Zr3NbGa2N2 (P3m1)

This crystal was built from Ti3TaGa2N2 (P3m1; itself a constructed crystal) by replacing Ta by Nb, then replacing Ti by Zr.

r2SCAN: meta-GGA DFT (our DFT code), gave the structure
HSE06: hybrid DFT (our DFT code), relaxed for itself
PBEsol: plane-wave DFT (our DFT code), relaxed for itself

Computing times, on virtual CPUs of a shared Intel Xeon server
Method | k-points | One run
r2SCAN (our DFT code) | 15×15×3 | 2.7 min on 1 CPU
PBEsol (our DFT code) | 15×15×3 | 67 s on 1 CPU
r2SCAN+SOC (our DFT code) | 15×15×3 | 2.5 min on 2 CPUs
HISS (our DFT code) | 12×12×3 | 72 s on 8 CPUs
HSE06 (our DFT code) | 12×12×3 | 69 s on 8 CPUs
RPA@r2SCAN (VASP) | n/a | not given
One run is the wall time to compute the 8-atom cell from scratch, at fixed geometry with those k-points, plus any analysis of its bands, orbitals and charges, which differs between methods. The RPA's time for a cell covers about twenty starts of its program, on the primitive cell and several k-meshes, which count as one run.

HSE06 tends to make a metal's bands too wide and its moments too large, so a GGA is often nearer to measurement. The density of states is a broadened average over interpolated bands, and can be 20% or more from the value at the Fermi level itself.

The crystal is trigonal (P3m1). Its primitive cell in extended XYZ format, in Å:
8
Lattice="3.2259 0 0 -1.6129 2.7937 0 0 0 13.8394" pbc="T T T"
N 1.613 0.931 5.71
N 1.613 0.931 12.54
Zr 0 0 13.784
Zr 0 0 4.434
Zr 0 1.862 7
Ga 0 0 9.237
Ga 0 1.862 2.192
Nb 0 1.862 11.359

Property | r2SCAN | HSE06 | PBEsol
Formation energy (eV/atom) | −1.138 | −1.126 | −1.157
Volume per atom (Å³) | 15.59 | 15.44 | 15.26
Bulk modulus (GPa) | n/a | n/a | 164
Density of states at E_F (states/eV per atom) | 0.46 | 0.37 | 0.46
Shear modulus (GPa) | n/a | n/a | 93
Debye temperature from elasticity (K) | n/a | n/a | 477

It has no band gap in r2SCAN, and the states at the Fermi level are mainly Zr d and Nb d. It has none in HISS or HSE06 either. The machine-learned potential SevenNet-0 disagrees on the shear modulus, giving 44 GPa.

At 0 K, r2SCAN finds no imaginary vibration at the zone centre. The RPA's numerical error is about 5 meV per atom in a crystal with a clear gap and 15 in one without, or at times three times that, so it doesn't resolve smaller differences. In RPA@r2SCAN (VASP), at the r2SCAN geometry, this crystal's formation energy from the elements is −1.095 eV/atom.